Relaxed surfaces of AlMnGe (P4/nmm)

Miller indices refer to the conventional cell with roughly a = 3.9 Å, c = 5.9 Å. A slab's termination, or an adsorbate's site, needn't be the most stable one. Unless it was free, the lattice is the bulk crystal's, which may come from another functional.

A (001) slab (4 Al, 4 Ge and 4 Mn atoms, net moment 13.1 μB), relaxed in r2SCAN:
12
Lattice="3.8587 0 0 0 3.8587 0 0 0 23.8465" pbc="T T F"
Al 0.965 0.965 7.002
Ge 2.894 2.894 6.969
Mn 2.894 0.965 8.866
Mn 0.965 2.894 8.866
Ge 0.965 0.965 10.598
Al 2.894 2.894 10.731
Al 0.965 0.965 13.116
Ge 2.894 2.894 13.249
Mn 2.894 0.965 14.981
Mn 0.965 2.894 14.981
Al 2.894 2.894 16.844
Ge 0.965 0.965 16.877

A (001) slab with H added as an adsorbate (16 Al, 16 Ge, 1 H and 16 Mn atoms, net moment 51 μB), relaxed in r2SCAN with the first 24 atoms held:
49
Lattice="7.7173 0 0 0 7.7173 0 0 0 23.8465" pbc="T T F"
Ge 2.894 2.894 5.719
Ge 6.753 2.894 5.719
Ge 2.894 6.753 5.719
Ge 6.753 6.753 5.719
Al 0.965 0.965 5.752
Al 4.823 0.965 5.752
Al 0.965 4.823 5.752
Al 4.823 4.823 5.752
Mn 2.894 0.965 7.616
Mn 6.753 0.965 7.616
Mn 0.965 2.894 7.616
Mn 4.823 2.894 7.616
Mn 2.894 4.823 7.616
Mn 6.753 4.823 7.616
Mn 0.965 6.753 7.616
Mn 4.823 6.753 7.616
Ge 0.965 0.965 9.348
Ge 4.823 0.965 9.348
Ge 0.965 4.823 9.348
Ge 4.823 4.823 9.348
Al 2.894 2.894 9.481
Al 6.753 2.894 9.481
Al 2.894 6.753 9.481
Al 6.753 6.753 9.481
Al 0.981 0.981 11.866
Al 4.794 0.981 11.866
Al 0.981 4.794 11.866
Al 4.794 4.794 11.866
Ge 2.888 2.888 12.008
Ge 6.746 2.888 12
Ge 2.888 6.746 12
Ge 6.746 6.746 11.978
Mn 6.746 0.97 13.67
Mn 6.746 4.804 13.671
Mn 0.97 6.746 13.67
Mn 4.804 6.746 13.671
Mn 2.887 0.983 13.785
Mn 0.983 2.887 13.785
Mn 4.791 2.887 13.785
Mn 2.887 4.791 13.785
Al 6.745 6.745 15.544
Ge 0.904 0.904 15.557
Ge 4.869 0.905 15.557
Al 6.746 2.887 15.574
Ge 0.905 4.869 15.557
Ge 4.869 4.869 15.557
Al 2.887 6.746 15.574
Al 2.886 2.886 15.715
H 2.884 2.884 17.296

A (001) slab with N added as an adsorbate (16 Al, 16 Ge, 16 Mn and 1 N atoms, net moment 49.3 μB), relaxed in r2SCAN with the first 24 atoms held:
49
Lattice="7.7173 0 0 0 7.7173 0 0 0 23.8465" pbc="T T F"
Ge 2.894 2.894 5.719
Ge 6.753 2.894 5.719
Ge 2.894 6.753 5.719
Ge 6.753 6.753 5.719
Al 0.965 0.965 5.752
Al 4.823 0.965 5.752
Al 0.965 4.823 5.752
Al 4.823 4.823 5.752
Mn 2.894 0.965 7.616
Mn 6.753 0.965 7.616
Mn 0.965 2.894 7.616
Mn 4.823 2.894 7.616
Mn 2.894 4.823 7.616
Mn 6.753 4.823 7.616
Mn 0.965 6.753 7.616
Mn 4.823 6.753 7.616
Ge 0.965 0.965 9.348
Ge 4.823 0.965 9.348
Ge 0.965 4.823 9.348
Ge 4.823 4.823 9.348
Al 2.894 2.894 9.481
Al 6.753 2.894 9.481
Al 2.894 6.753 9.481
Al 6.753 6.753 9.481
Al 0.965 0.99 11.863
Al 4.823 0.976 11.878
Al 0.965 4.798 11.863
Al 4.823 4.812 11.878
Ge 2.893 2.894 12.019
Ge 6.754 2.894 12.019
Ge 2.908 6.753 11.964
Ge 6.739 6.753 11.964
Mn 0.965 6.753 13.537
Mn 2.885 0.915 13.721
Mn 6.761 0.915 13.721
Mn 2.885 4.873 13.721
Mn 6.761 4.873 13.721
Mn 4.823 6.753 13.694
Mn 0.965 2.894 13.775
Mn 4.823 2.894 13.758
Ge 0.965 0.671 15.538
Ge 0.965 5.117 15.538
Al 2.835 2.894 15.585
Al 6.812 2.894 15.585
Al 3.017 6.753 15.61
Al 6.629 6.753 15.61
Ge 4.823 1.01 15.703
Ge 4.823 4.778 15.703
N 0.965 2.894 15.921

A (001) slab (16 Al, 16 Ge and 16 Mn atoms, net moment 51.5 μB), relaxed in r2SCAN with the first 24 atoms held:
48
Lattice="7.7173 0 0 0 7.7173 0 0 0 23.8465" pbc="T T F"
Ge 2.894 2.894 5.719
Ge 6.753 2.894 5.719
Ge 2.894 6.753 5.719
Ge 6.753 6.753 5.719
Al 0.965 0.965 5.752
Al 4.823 0.965 5.752
Al 0.965 4.823 5.752
Al 4.823 4.823 5.752
Mn 2.894 0.965 7.616
Mn 6.753 0.965 7.616
Mn 0.965 2.894 7.616
Mn 4.823 2.894 7.616
Mn 2.894 4.823 7.616
Mn 6.753 4.823 7.616
Mn 0.965 6.753 7.616
Mn 4.823 6.753 7.616
Ge 0.965 0.965 9.348
Ge 4.823 0.965 9.348
Ge 0.965 4.823 9.348
Ge 4.823 4.823 9.348
Al 2.894 2.894 9.481
Al 6.753 2.894 9.481
Al 2.894 6.753 9.481
Al 6.753 6.753 9.481
Al 0.965 0.964 11.869
Al 4.823 0.965 11.871
Al 0.965 4.824 11.869
Al 4.823 4.823 11.871
Ge 2.894 2.894 11.998
Ge 6.753 2.894 11.998
Ge 2.894 6.753 11.999
Ge 6.753 6.753 11.999
Mn 2.895 0.963 13.731
Mn 6.752 0.963 13.731
Mn 0.965 2.894 13.732
Mn 4.823 2.894 13.73
Mn 2.895 4.825 13.731
Mn 6.752 4.825 13.731
Mn 0.965 6.753 13.734
Mn 4.823 6.753 13.729
Ge 0.965 0.965 15.631
Ge 4.823 0.964 15.636
Al 2.896 2.894 15.588
Al 6.751 2.894 15.588
Ge 0.965 4.823 15.631
Ge 4.823 4.824 15.636
Al 2.896 6.753 15.592
Al 6.751 6.753 15.592
